Relaxed structures: amorphous SiO2/HfO2 with an oxide layer of 75% Cs and 25% Dy

Each slab has the added oxide between SiO2 below and HfO2 above. Learned potentials melted, quenched and relaxed it. DFT then relaxed only its middle, for up to 12 steps.

A slab (Cs6Dy2Hf24O102Si24), relaxed in r2SCAN:
158
Lattice="10.5 0 0 0 10.5 0 0 0 30" pbc="T T F"
O 4.816 9.271 5.255
O 5.303 1.534 5.381
O 2.946 6.941 5.478
O 7.318 10.379 5.466
O 1.127 8.597 5.569
O 5.71 4.229 5.682
Si 5.718 0.02 5.829
O 1.994 0.681 5.898
O 0.053 6.23 6.045
O 5.503 6.865 5.963
Si 4.252 7.87 5.971
O 3.381 3.003 6.229
O 7.854 5.862 6.181
Si 1.434 7.113 6.164
O 9.991 10.393 6.172
O 0.699 2.908 6.338
Si 5.011 2.874 6.263
Si 1.025 9.971 6.397
Si 8.499 0.38 6.478
O 8.59 2.023 6.456
Si 6.28 5.552 6.469
Si 2.096 2.129 6.654
Si 9.253 5.872 7.013
Si 9.8 2.844 7.185
O 3.852 8.416 7.438
O 5.594 0.103 7.452
O 9.397 4.352 7.552
O 5.571 2.79 7.808
O 1.685 7.072 7.783
O 1.512 9.627 7.927
O 8.112 10.235 7.921
O 6.005 5.307 8.07
O 2.183 1.842 8.259
O 9.069 6.907 8.276
Si 2.499 8.381 8.319
O 10.091 1.973 8.522
Si 6.66 10.375 8.633
Si 5.738 3.947 8.946
O 6.167 8.878 9.141
Si 1.001 2.202 9.316
O 1.22 3.78 9.693
O 7.087 3.59 9.766
Si 8.957 6.639 9.911
O 2.842 8.524 9.853
O 6.759 0.713 10.015
O 4.636 4.068 10.119
O 9.107 5.092 10.305
O 2.786 5.911 10.267
O 7.414 6.942 10.368
Si 6.268 8.054 10.511
O 0.919 1.275 10.638
Si 1.843 4.704 10.847
O 10.122 7.439 10.756
Si 8.216 3.871 10.897
Si 3.198 7.349 10.891
O 9.234 2.62 10.957
O 9.095 0.011 11.134
O 4.819 7.521 11.107
Si 7.485 0.083 11.355
Si 10.009 1.327 11.534
O 6.839 9.095 11.623
Si 4.368 3.86 11.723
O 2.739 3.749 11.813
O 0.786 5.401 11.842
Si 0.525 7.016 12.099
O 2.128 7.621 12.099
O 4.952 2.53 12.355
O 7.662 4.05 12.398
O 7.204 0.793 12.735
O 4.782 5.177 12.66
O 10.348 1.428 13.068
Cs 2.537 0.828 13.162
O 10.378 7.282 13.499
Dy 6.633 2.587 13.624
Cs 5.269 9.21 14.058
Cs 10.312 4.072 14.177
Si 4.879 5.381 14.279
Cs 9.216 9.747 14.446
O 5.36 3.938 14.943
O 5.867 6.51 14.879
O 3.386 5.408 14.994
O 6.187 1.095 15.419
O 2.592 2.275 15.972
O 1.333 10.12 16.028
Cs 1.047 7.247 16.119
Hf 3.699 3.809 16.227
Dy 7.257 6.558 16.635
O 8.363 2.485 16.711
O 8.784 5.201 16.749
Hf 6.635 1.745 17.103
O 8.269 8.413 17.121
Hf 1.495 1.014 17.223
O 5.233 3.181 17.409
O 0.762 3.078 17.721
Hf 9.386 3.704 17.927
O 3.261 4.847 17.991
O 10.25 0.344 18.543
O 7.09 0.369 18.542
O 6.365 5.864 18.548
O 2.924 0.678 18.558
Hf 8.665 9.337 18.761
O 0.024 5.249 18.867
Hf 5.068 4.3 19.162
Hf 1.769 4.191 19.294
O 10.125 8.142 19.529
O 9.04 2.72 19.668
O 6.361 2.915 19.711
Cs 3.213 8.202 19.893
O 7.206 8.399 19.856
O 3.583 3.28 20.009
Hf 10.26 1.293 20.34
Hf 6.775 1.172 20.399
Hf 3.079 1.364 20.408
O 1.303 2.6 20.38
Hf 10.286 6.461 20.423
Hf 6.817 6.611 20.416
O 4.962 0.423 20.832
O 5.134 5.545 20.836
O 1.564 5.553 20.84
O 1.525 0.147 20.949
O 8.55 0.198 20.874
O 8.497 5.656 20.853
O 3.273 1.48 22.551
O 6.768 1.476 22.552
O 10.273 1.475 22.557
O 3.275 6.73 22.559
O 6.77 6.726 22.561
O 10.27 6.725 22.561
O 10.27 9.45 22.748
O 3.267 4.203 22.753
O 6.769 4.202 22.753
O 10.273 4.199 22.752
O 6.771 9.449 22.751
O 3.269 9.454 22.756
Hf 1.519 0.066 23.038
Hf 5.021 0.064 23.039
Hf 8.52 0.065 23.038
Hf 1.52 5.314 23.046
Hf 5.019 5.316 23.046
Hf 8.522 5.316 23.044
Hf 3.269 2.727 24.138
Hf 6.768 2.728 24.136
Hf 10.271 2.729 24.139
Hf 3.27 7.98 24.143
Hf 6.771 7.978 24.143
Hf 10.271 7.982 24.14
O 1.528 1.433 24.511
O 5.022 1.433 24.51
O 8.513 1.437 24.508
O 1.526 6.686 24.515
O 5.02 6.683 24.52
O 8.522 6.685 24.517
O 1.518 3.874 24.571
O 5.016 3.874 24.567
O 8.522 3.876 24.563
O 1.516 9.127 24.565
O 5.021 9.123 24.564
O 8.521 9.127 24.564

A slab (Cs6Dy2Hf24O102Si24), relaxed in r2SCAN:
158
Lattice="10.5 0 0 0 10.5 0 0 0 30" pbc="T T F"
O 3.835 1.949 5.291
O 5.42 7.312 5.29
O 4.566 9.791 5.373
O 4.214 4.76 5.538
O 7.179 9.641 5.451
O 2.009 0.063 5.724
O 2.869 7.014 5.829
O 0.617 8.298 5.782
O 9.753 10.49 5.783
Si 3.579 0.453 5.934
O 0.619 5.64 5.917
Si 5.799 8.831 5.856
Si 4.319 6.324 6.033
O 7.817 1.751 6.14
Si 3.627 3.347 6.137
Si 8.202 0.136 6.263
O 2.006 3.444 6.315
Si 0.658 9.84 6.279
O 9.778 3.491 6.425
Si 1.352 7.005 6.377
Si 0.667 4.243 6.747
Si 8.435 2.931 7.125
O 5.976 8.555 7.449
O 3.978 0.544 7.512
O 4.425 3.103 7.533
O 7.401 4.099 7.648
O 4.625 6.351 7.636
O 0.725 9.852 7.888
O 8.092 10.269 7.858
O 1.272 7.04 8.011
O 0.771 4.534 8.346
Si 4.677 1.736 8.371
O 8.822 2.155 8.492
Si 5.634 7.336 8.462
O 6.238 1.427 8.695
Si 7.788 0.97 8.906
O 6.863 6.361 8.912
Si 7.207 4.797 9.08
Si 1.226 5.866 9.181
Si 1.166 9.895 9.456
O 3.803 2.423 9.667
O 2.674 5.249 9.748
O 2.45 8.927 9.722
O 6.005 3.992 9.787
O 4.968 7.902 9.787
O 8.483 4.61 10.044
O 1.534 0.829 10.136
O 7.972 0.154 10.294
O 10.359 9.431 10.261
Si 3.166 3.806 10.372
O 0.264 6.438 10.352
Si 3.857 8.855 10.522
O 4.576 10.342 10.495
O 1.87 3.217 11.143
Si 9.034 9.706 11.129
Si 5.746 3.598 11.336
Si 1.83 1.636 11.524
O 8.617 8.12 11.467
O 5.732 2.022 11.642
O 4.256 4.209 11.559
Si 8.521 4.297 11.652
Si 9.968 6.981 11.742
Si 4.777 0.723 11.873
O 9.162 2.837 11.873
O 3.862 8.256 11.995
O 3.242 1.198 12.243
O 6.944 4.291 12.184
O 9.223 5.601 12.297
O 9.147 0.088 12.466
Dy 5.994 8.273 12.635
O 0.738 1.473 12.686
O 0.406 7.605 12.815
Si 9.598 1.617 12.943
O 5.465 10.337 13.004
Cs 2.687 5.945 13.569
O 9.149 1.943 14.387
O 5.779 7.4 14.371
Cs 2.437 9.629 14.415
Cs 6.645 0.983 15.541
Cs 5.532 4.468 15.763
Cs 10.085 7.523 15.826
Cs 0.519 3.375 15.991
O 2.711 5.603 16.38
O 7.689 6.114 16.633
Dy 6.101 7.826 16.55
O 4.123 9.169 16.691
O 7.781 9.232 16.69
O 4.837 6.807 18.045
Hf 3.037 5.765 18.243
O 1.733 0.661 18.311
O 4.182 3.952 18.339
O 9.384 4.003 18.335
Hf 3.168 9.539 18.331
O 4.237 0.849 18.403
O 9.421 0.796 18.393
O 6.862 3.957 18.437
O 2.015 7.702 18.401
O 6.905 0.806 18.456
O 1.661 3.993 18.488
Hf 8.04 5.67 18.497
Hf 8.1 9.606 18.618
O 7.213 7.672 18.701
Hf 3.016 2.378 18.942
Hf 8.263 2.392 18.973
O 9.844 6.199 19.39
O 9.862 9.124 19.528
O 4.544 9.195 19.756
Hf 0.388 0.588 19.871
Hf 0.307 4.233 19.899
Hf 5.585 7.404 19.944
Hf 5.574 0.624 19.978
Hf 5.486 4.121 19.995
Hf 0.707 7.649 19.973
O 9.729 2.417 20.315
O 4.374 5.806 20.256
O 1.689 2.286 20.439
O 4.399 2.383 20.392
O 6.969 5.746 20.368
O 1.655 5.831 20.409
O 1.735 9.463 20.421
O 7.005 9.563 20.42
O 6.927 2.36 20.49
O 0.54 0.621 22.081
O 5.79 0.615 22.078
O 0.543 4.112 22.087
O 5.788 4.128 22.086
O 0.547 7.615 22.088
O 5.792 7.618 22.086
O 3.067 0.62 22.274
O 8.314 0.617 22.285
O 3.067 4.122 22.285
O 8.317 4.121 22.28
O 3.07 7.619 22.281
O 8.322 7.616 22.275
Hf 1.952 2.369 22.567
Hf 7.204 2.37 22.567
Hf 1.954 5.87 22.573
Hf 7.201 5.87 22.57
Hf 1.954 9.37 22.565
Hf 7.203 9.365 22.567
Hf 4.538 0.619 23.662
Hf 9.79 0.616 23.666
Hf 4.538 4.121 23.671
Hf 9.788 4.117 23.669
Hf 4.539 7.62 23.671
Hf 9.787 7.615 23.668
O 0.581 2.365 24.041
O 5.83 2.371 24.034
O 0.581 5.865 24.043
O 5.832 5.872 24.045
O 0.581 9.372 24.035
O 5.832 9.37 24.038
O 3.391 2.368 24.093
O 8.641 2.37 24.094
O 3.39 5.873 24.102
O 8.64 5.87 24.097
O 3.391 9.373 24.092
O 8.641 9.362 24.094

A slab (Cs6Dy2Hf24O102Si24), relaxed in r2SCAN:
158
Lattice="10.5 0 0 0 10.5 0 0 0 30" pbc="T T F"
O 3.696 0.195 5.143
O 1.957 2.213 5.181
O 0.95 10.071 5.23
O 6.264 9.827 5.343
O 7.103 7.134 5.517
O 8.821 9.131 5.526
Si 2.177 0.62 5.603
O 6.562 4.452 5.611
O 9.173 5.46 5.607
O 1.336 4.87 5.697
O 0.394 7.495 5.858
Si 5.102 0.3 6
Si 2.313 3.588 6.047
O 3.919 3.954 5.956
Si 7.304 8.705 5.971
Si 10.387 9.056 6.014
O 5.554 1.892 6.119
Si 7.601 5.665 6.054
Si 0.138 5.901 6.208
Si 5.445 3.518 6.414
O 2.238 0.575 7.212
O 4.855 10.169 7.484
O 2.057 3.175 7.595
O 6.982 8.707 7.585
O 10.259 9.547 7.557
O 7.612 5.646 7.676
O 0.058 5.784 7.822
O 5.776 3.847 8.004
Si 1.889 1.726 8.279
Si 5.565 8.991 8.35
O 4.657 7.613 8.389
O 0.335 1.472 8.675
Si 6.919 4.729 8.807
O 2.183 6.981 8.94
Si 10.296 10.442 8.885
Si 0.866 6.047 9.199
O 2.953 1.585 9.461
Si 3.715 6.903 9.526
O 8.877 10.29 9.657
O 5.776 9.558 9.847
O 7.749 3.84 9.912
O 1.342 4.627 9.859
O 3.853 5.31 9.894
O 0.952 9.853 9.856
O 6.494 5.81 9.984
O 10.416 6.847 10.226
Si 2.665 4.68 10.83
O 3.921 7.686 10.919
Si 3.268 1.678 11.035
Si 7.315 4.921 11.14
Si 8.715 9.917 11.244
O 4.776 1.101 11.291
Si 5.701 10.243 11.314
O 3.084 3.242 11.447
Si 1.068 10.112 11.452
Si 9.62 6.919 11.634
O 8.775 8.322 11.583
O 7.277 0.021 11.736
O 8.64 5.664 11.709
O 2.153 0.77 11.809
O 2.237 5.783 11.939
O 10.057 0.044 11.972
O 1.523 8.683 11.966
O 6.444 4.37 12.341
Si 4.46 7.771 12.474
O 5.062 9.304 12.469
Si 1.776 7.211 12.594
O 5.619 6.786 12.874
O 0.181 6.854 12.912
O 3.129 7.576 13.443
Si 6.038 5.357 13.737
Cs 5.695 2.033 14.418
O 4.789 4.704 14.429
O 7.403 5.673 14.473
Cs 8.054 8.528 14.812
Cs 10.097 3.011 15.04
O 0.838 10.104 16.564
O 8.259 1.487 16.66
O 4.916 0.59 16.756
Cs 2.353 6.076 16.794
Cs 8.511 5.518 17.209
O 8.172 9.526 17.445
Dy 2.655 0.515 17.515
O 0.883 2.073 17.493
Hf 9.906 0.496 17.617
Hf 6.682 0.43 17.687
Cs 4.756 3.567 18.02
O 2.376 4.469 19.012
O 2.897 9.547 19.123
O 6.761 1.666 19.239
O 6.993 4.487 19.18
O 6.089 9.678 19.167
O 10.247 9.652 19.186
O 2.768 1.677 19.314
O 10.116 7.008 19.3
O 6.231 7.078 19.311
O 9.7 1.616 19.399
O 9.86 4.181 19.364
O 2.934 7.065 19.397
Dy 8.171 8.306 19.478
Hf 1.136 3.023 19.572
Hf 4.625 8.242 19.835
Hf 1.213 8.271 19.839
Hf 8.211 3.099 19.95
O 4.666 4.596 20.75
Hf 2.902 5.48 20.835
Hf 6.422 5.608 20.854
Hf 9.935 5.62 20.95
O 8.15 9.813 20.948
Hf 9.937 0.33 20.997
Hf 2.972 0.496 20.957
Hf 6.321 0.464 20.965
O 1.155 4.409 21.19
O 1.229 9.694 21.23
O 4.604 9.688 21.197
O 1.118 1.744 21.306
O 8.204 6.953 21.274
O 4.682 1.663 21.375
O 8.196 4.441 21.401
O 1.156 6.979 21.378
O 4.669 7.025 21.401
O 8.114 1.728 21.463
O 6.416 5.83 23.049
O 2.907 0.58 23.052
O 6.411 0.58 23.052
O 9.91 0.58 23.053
O 2.914 5.831 23.052
O 9.911 5.829 23.051
O 6.417 3.109 23.249
O 2.914 8.359 23.247
O 6.413 8.358 23.244
O 9.914 8.357 23.247
O 2.915 3.107 23.252
O 9.915 3.108 23.251
Hf 1.163 1.996 23.538
Hf 4.667 1.998 23.537
Hf 8.164 1.995 23.538
Hf 1.164 7.247 23.534
Hf 4.663 7.246 23.532
Hf 8.164 7.246 23.532
Hf 2.915 4.582 24.639
Hf 6.417 4.585 24.637
Hf 9.914 4.582 24.639
Hf 2.913 9.833 24.637
Hf 6.412 9.83 24.636
Hf 9.912 9.832 24.637
O 1.161 0.627 25.011
O 4.661 0.628 25.009
O 8.162 0.629 25.013
O 1.165 5.877 25.007
O 4.667 5.878 25.006
O 8.164 5.881 25.01
O 1.164 3.436 25.066
O 4.668 3.438 25.063
O 8.165 3.439 25.063
O 1.163 8.687 25.059
O 4.664 8.686 25.06
O 8.161 8.687 25.056

A slab (Cs6Dy2Hf24O102Si24), relaxed in r2SCAN:
158
Lattice="10.5 0 0 0 10.5 0 0 0 30" pbc="T T F"
O 8.274 3.358 5.108
O 6.327 1.685 5.19
O 5.627 4.313 5.424
O 10.084 5.055 5.517
O 4.597 10.316 5.55
O 1.891 0.118 5.649
Si 6.782 3.162 5.68
O 0.167 2.249 5.823
O 9.786 10.264 5.949
Si 9.652 3.538 5.964
O 1.067 7.062 5.97
O 9.02 7.674 5.99
Si 5.993 0.391 6.117
O 7.184 9.766 6.052
O 3.271 8.268 6.189
O 3.303 5.57 6.265
Si 10.114 6.482 6.328
Si 3.222 9.884 6.27
Si 0.534 0.724 6.352
Si 8.67 9.215 6.48
Si 4.653 4.762 6.689
Si 2.508 6.942 6.682
O 6.888 3.154 7.308
O 4.352 3.371 7.526
O 9.363 3.619 7.547
O 5.704 0.952 7.641
O 5.41 5.811 7.655
O 3.261 10.345 7.822
O 9.987 6.098 7.92
O 0.81 0.624 7.981
Si 5.638 2.513 8.114
O 8.748 9.251 8.102
O 2.224 7.022 8.274
Si 9.175 4.836 8.586
O 6.569 7.898 8.6
Si 2.168 0.381 8.871
O 7.698 5.417 8.85
Si 6.348 6.304 8.855
Si 7.63 8.909 9.209
O 2.834 1.732 9.472
O 5.919 2.666 9.667
O 9.936 4.288 9.903
Si 1.954 6.977 9.948
O 6.843 10.165 9.895
O 1.831 9.872 10.033
O 1.843 5.377 10.375
O 5.819 6.108 10.383
O 8.437 8.174 10.367
Cs 9.536 1.168 10.674
O 3.1 7.861 10.673
O 0.588 7.481 10.774
Si 0.645 4.426 11.019
Si 2.779 2.077 11.066
O 1.446 2.977 11.229
Si 5.698 2.762 11.261
Si 2.85 9.482 11.326
O 4.547 9.7 11.343
Si 6.056 10.203 11.342
O 4.103 2.938 11.526
O 6.195 1.286 11.842
O 6.538 4.018 11.832
O 2.723 0.718 11.901
Si 6.298 5.695 11.913
Si 8.169 8.104 11.947
O 7.723 6.569 12.271
O 6.998 9.237 12.313
O 10.46 4.626 12.42
Si 0.588 7.944 12.378
O 1.79 9.053 12.531
O 9.55 8.614 12.616
O 5.348 6.05 13.091
Cs 2.895 5.102 13.488
O 0.725 6.909 13.548
Dy 9.994 5.304 14.509
Cs 1.354 0.866 14.653
Cs 6.346 0.508 15.054
Cs 6.696 6.964 15.35
O 8.343 4.004 15.388
O 0.916 4.323 15.7
O 3.756 0.584 16.251
O 10.074 6.559 16.406
Cs 3.987 3.483 16.645
Si 7.97 3.522 16.895
O 7.222 2.099 17.16
O 0.187 10.401 17.154
O 7.056 4.816 17.477
Hf 0.276 4.881 17.513
O 9.421 3.197 17.691
Dy 0.276 8.197 17.802
O 2.808 8.518 18.006
Hf 3.634 10.351 17.991
O 1.381 3.26 18.33
O 1.571 6.22 18.34
Hf 0.058 1.372 18.437
O 5.626 10.068 18.45
O 8.53 8.18 18.532
O 5.365 7.211 18.627
O 2.103 0.85 18.837
O 5.253 2.414 18.845
O 9.219 5.662 18.816
Hf 7.274 6.382 18.799
Hf 6.857 1.168 19.088
Hf 3.38 6.781 19.058
O 8.848 0.623 19.185
O 3.696 4.802 19.642
O 0.349 9.61 19.906
Hf 2.026 3.514 20.192
Hf 5.408 3.642 20.34
O 7.039 5.042 20.265
Hf 5.457 8.901 20.265
Hf 8.812 9.141 20.269
O 3.786 10.086 20.324
O 0.481 4.634 20.65
O 7.009 10.14 20.57
Hf 1.883 0.07 20.699
O 0.671 1.852 20.652
O 7.2 7.612 20.732
O 6.947 2.34 20.777
Hf 9.286 5.42 20.764
O 10.1 7.303 20.829
O 3.761 7.525 20.798
O 3.62 2.459 20.917
O 1.897 3.648 22.456
O 5.398 3.652 22.457
O 8.89 3.653 22.458
O 1.897 8.897 22.451
O 5.398 8.901 22.453
O 8.889 8.901 22.452
O 1.9 1.122 22.647
O 1.899 6.371 22.649
O 5.402 1.124 22.652
O 8.9 1.125 22.65
O 5.4 6.373 22.653
O 8.898 6.374 22.65
Hf 0.15 2.237 22.938
Hf 3.65 2.237 22.938
Hf 7.15 2.242 22.941
Hf 0.15 7.485 22.934
Hf 3.651 7.486 22.935
Hf 7.149 7.491 22.938
Hf 1.9 4.9 24.038
Hf 5.401 4.902 24.042
Hf 8.898 4.903 24.041
Hf 1.9 10.15 24.034
Hf 5.401 10.151 24.038
Hf 8.899 10.152 24.036
O 0.148 3.607 24.409
O 3.65 3.606 24.412
O 7.147 3.608 24.42
O 0.147 8.856 24.404
O 3.649 8.855 24.406
O 7.148 8.857 24.414
O 0.151 0.797 24.463
O 3.649 0.796 24.464
O 7.151 0.799 24.465
O 0.15 6.048 24.464
O 3.649 6.048 24.466
O 7.151 6.05 24.467

A slab (Cs6Dy2Hf24O102Si24), relaxed in r2SCAN:
158
Lattice="10.5 0 0 0 10.5 0 0 0 31" pbc="T T F"
O 10.432 10.447 5.459
O 2.629 0.649 5.56
O 0.204 5.222 5.557
O 7.85 9.579 5.582
O 0.784 2.546 5.737
O 2.8 4.302 5.677
O 8.093 5.905 5.748
O 5.471 4.987 5.789
O 6.049 7.687 5.941
O 9.876 7.841 5.91
Si 1.084 0.961 6.041
O 5.212 10.276 5.956
Si 1.238 4.073 6.138
Si 9.383 9.387 6.152
O 4.524 2.376 6.272
Si 6.55 6.152 6.255
Si 9.622 6.257 6.258
Si 6.425 9.243 6.34
Si 4.026 0.804 6.428
Si 4.257 4.004 6.372
O 1.032 0.646 7.628
O 1.184 4.244 7.75
O 6.723 6.075 7.85
O 9.28 9.691 7.757
O 4.113 4.438 7.929
O 9.85 6.064 7.876
O 6.734 9.429 7.942
O 3.598 0.367 7.962
Si 8.024 10.09 8.706
Si 2.177 0.593 8.75
O 7.815 1.216 8.796
Si 0.467 5.274 8.77
O 5.628 2.714 9.076
O 1.485 6.546 9.256
O 1.946 9.539 9.289
Si 4.631 3.963 9.387
Si 6.501 6.275 9.46
O 2.098 1.74 9.798
Si 6.973 2.157 9.764
O 5.501 5.13 10.036
O 5.756 7.63 9.965
Si 1.721 8.081 9.961
O 10.229 4.633 10.055
O 7.941 6.009 10.153
O 8.521 9.558 10.152
O 7.912 3.344 10.304
O 3.501 3.645 10.545
Si 8.723 4.714 10.755
O 3.161 7.864 10.752
O 0.37 8.242 10.844
O 6.551 1.337 11.088
Si 2.807 2.268 11.137
Si 4.739 8.05 11.186
Si 9.694 9.343 11.339
O 0.036 0.289 11.47
O 5.14 9.567 11.614
O 3.968 1.343 11.715
Si 5.394 0.612 12.049
O 1.583 2.41 12.192
O 8.751 4.598 12.33
Cs 1.811 5.573 12.299
O 4.931 7.044 12.435
Si 0.445 1.244 12.727
O 9.067 8.864 12.681
Dy 7.721 2.693 13.014
O 9.662 1.967 13.344
O 6.016 1.021 13.445
O 1.28 0.47 13.869
Si 4.896 6.729 14.046
O 6.175 5.766 14.339
Cs 9.639 6.692 14.465
O 3.477 6.119 14.551
O 7.087 3.382 14.894
O 4.936 8.079 14.939
Cs 7.593 9.485 14.948
O 1.784 8.637 15.03
Si 1.33 10.192 15.306
Si 6.603 4.768 15.594
Cs 2.254 3.441 15.958
Hf 3.228 7.747 16.039
O 10.42 10.234 16.084
O 2.49 0.398 16.211
Cs 5.427 1.376 16.325
O 5.271 4.548 16.535
O 7.82 5.36 16.452
O 9.029 8.024 17.038
Cs 9.274 2.751 17.339
O 2.785 6.135 17.324
O 4.045 8.924 17.38
Hf 10.016 9.428 17.944
O 1.473 8.523 18.022
O 8.274 0.106 18.165
Hf 4.546 5.47 18.213
Hf 2.737 10.225 18.173
Dy 8.213 6.493 18.286
O 0.955 0.814 18.406
O 6.009 6.693 18.439
O 3.957 1.21 18.759
O 0.488 5.037 18.773
Hf 1.577 6.69 19.068
O 10.063 7.373 19.387
O 4.949 4.08 19.503
Hf 7.139 0.041 19.743
O 8.193 4.564 19.741
O 3.722 6.804 19.692
O 7.527 8.187 19.85
O 10.287 9.794 20.12
O 6.383 1.855 20.229
O 5.314 9.741 20.177
Hf 5.506 7.626 20.283
Hf 0.759 1.1 20.352
O 10.142 2.708 20.449
O 2.558 10.202 20.462
Hf 10.138 4.729 20.633
Hf 4.118 1.03 20.671
Hf 6.496 3.929 20.655
O 2.46 2.311 20.918
O 1.381 6.12 20.986
Hf 9.289 8.22 21.009
O 6.329 5.997 21.243
O 8.128 10.074 21.332
O 9.125 6.26 21.723
O 5.641 8.162 22.349
O 0.57 0.808 22.581
O 5.81 3.934 22.609
O 0.544 4.296 22.562
O 0.411 8.166 22.568
O 5.824 0.981 22.719
O 3.09 4.484 22.721
O 3.012 7.946 22.662
O 3.03 0.828 22.808
Hf 2.189 2.692 22.949
O 8.284 4.185 23.011
Hf 1.983 6.146 22.968
Hf 1.901 9.643 23.032
Hf 7.016 9.641 22.955
Hf 7.226 6.011 23.139
O 8.26 8.037 23.182
O 8.335 0.552 23.607
Hf 7.137 2.49 24.097
Hf 4.5 7.919 24.076
Hf 9.863 4.37 24.195
Hf 4.619 4.62 24.23
Hf 9.922 7.712 24.233
Hf 4.551 0.733 24.329
Hf 10.096 1.033 24.328
O 3.776 2.697 24.399
O 0.86 2.696 24.475
O 0.669 6.122 24.537
O 5.848 6.449 24.513
O 5.795 9.456 24.525
O 3.356 6.237 24.566
O 3.245 9.579 24.638
O 8.729 6.062 24.656
O 0.268 9.607 24.681
O 8.947 2.642 25.037
O 6.308 3.975 25.017
O 6.077 1.423 25.337

A slab (Cs6Dy2Hf24O102Si24), relaxed in r2SCAN:
158
Lattice="10.5 0 0 0 10.5 0 0 0 30" pbc="T T F"
O 8.019 7.15 5.072
O 6.321 9.27 5.178
O 5.318 6.712 5.324
O 8.17 0.663 5.527
O 4.869 4.063 5.465
O 5.598 1.404 5.699
O 0.346 6.641 5.719
Si 6.573 7.713 5.65
O 3.066 2.214 5.877
Si 6.651 0.181 5.964
O 2.818 5.676 5.971
O 0.367 1.914 6.115
Si 4.449 5.534 6.065
Si 9.285 6.987 6.111
Si 4.62 2.615 6.197
O 8.524 3.012 6.297
Si 9.27 1.555 6.393
O 1.88 10.378 6.443
Si 1.857 1.486 6.674
Si 1.638 6.504 6.721
O 9.398 8.479 6.763
O 8.886 5.684 6.993
O 2.342 7.92 7.041
O 6.735 7.722 7.27
Si 8.494 4.187 7.409
O 6.513 10.289 7.562
O 9.37 0.597 7.716
O 4.791 5.529 7.66
Si 1.972 9.331 7.676
O 4.869 2.918 7.799
Si 9.541 9.507 8.019
O 7.057 4.287 8.11
O 1.124 5.967 8.188
O 2.27 1.735 8.262
O 9.59 3.572 8.437
Si 6.81 8.898 8.38
Si 5.484 4.293 8.454
O 0.569 9.319 8.512
O 3.149 9.835 8.668
O 8.315 9.048 9.023
Si 2.95 0.787 9.405
O 5.594 8.772 9.433
O 3.467 6.904 9.513
Si 1.872 6.312 9.716
O 6.244 6.446 9.848
Si 9.154 3.459 10.002
Si 4.899 7.432 10.032
O 5.487 4.101 10.069
O 4.296 1.288 10.21
O 8.141 4.61 10.532
O 2.116 4.84 10.475
O 0.962 7.218 10.589
Si 6.578 5.124 10.719
O 2.065 0.84 10.797
O 9.559 2.336 10.941
O 4.83 7.623 11.639
Si 3.428 1.405 11.652
O 3.189 2.977 12.028
Si 2.56 4.461 11.994
O 6.295 5.441 12.262
Cs 9.643 6.691 12.492
O 3.706 5.463 12.561
Si 4.997 6.428 12.758
O 3.817 0.578 12.92
Cs 0.396 0.983 13.043
O 1.326 4.501 13.055
Cs 6.256 9.755 13.291
O 5.304 7.059 14.136
Si 1.123 4.46 14.742
Cs 5.197 3.911 14.907
O 10.14 5.061 15.008
Cs 3.175 8.714 15.087
O 1.38 2.916 15.219
O 2.231 5.457 15.411
O 4.651 1.153 16.19
Cs 8.797 1.896 16.537
Dy 2.591 1.827 16.678
Dy 9.715 6.337 16.824
O 1.158 0.093 16.884
O 7.395 6.355 16.859
O 9.272 8.713 16.862
O 4.57 6.322 16.977
O 6.739 10.087 17.14
O 1.178 7.454 17.172
O 3.56 3.764 17.268
Si 5.338 0.38 17.433
Hf 2.598 5.764 17.373
Si 6.018 6.067 17.638
O 0.596 4.765 17.752
O 4.213 9.789 17.923
Hf 0.439 9.198 17.988
Hf 7.835 8.711 18.337
O 5.979 4.667 18.501
O 5.528 1.54 18.675
O 6.145 7.191 18.922
O 9.277 7.19 18.907
O 2.516 2.135 18.997
O 9.877 2.273 19.03
O 2.992 7.297 19.015
O 9.155 9.976 19.137
Hf 4.373 3.501 19.181
Hf 0.884 3.562 19.325
O 2.68 4.749 19.287
Hf 4.547 8.55 19.497
O 6.448 9.566 19.751
O 1.09 10.231 19.838
Hf 9.706 0.941 20.441
O 8.045 4.895 20.527
Hf 5.977 0.788 20.621
Hf 2.537 0.854 20.615
O 4.634 4.814 20.725
O 0.597 4.889 20.711
Hf 6.37 5.86 20.685
Hf 2.567 6.218 20.696
Hf 9.53 6.271 20.676
O 4.117 10.094 20.7
O 7.822 1.562 20.959
O 4.373 2.149 20.985
O 0.892 2.08 21.131
O 0.908 7.361 21.125
O 4.361 7.367 21.168
O 7.808 7.377 21.189
O 2.605 0.927 22.762
O 6.115 0.928 22.763
O 9.609 0.93 22.763
O 2.61 6.176 22.767
O 6.105 6.178 22.77
O 9.614 6.18 22.77
O 2.614 3.455 22.951
O 6.108 3.456 22.956
O 9.611 3.455 22.956
O 2.611 8.702 22.96
O 6.11 8.704 22.958
O 9.608 8.704 22.958
Hf 0.861 2.336 23.243
Hf 4.36 2.338 23.241
Hf 7.859 2.339 23.244
Hf 7.859 7.588 23.25
Hf 0.859 7.585 23.253
Hf 4.36 7.585 23.253
Hf 2.612 4.92 24.349
Hf 9.613 4.921 24.349
Hf 2.61 10.171 24.347
Hf 6.111 10.172 24.347
Hf 9.61 10.175 24.348
Hf 6.109 4.921 24.351
O 0.859 0.965 24.718
O 4.357 0.962 24.709
O 7.862 0.967 24.719
O 0.864 6.214 24.727
O 4.355 6.211 24.726
O 7.86 6.214 24.721
O 0.863 3.771 24.769
O 4.359 3.768 24.776
O 7.859 3.774 24.772
O 0.858 9.024 24.775
O 4.362 9.022 24.779
O 7.858 9.025 24.776
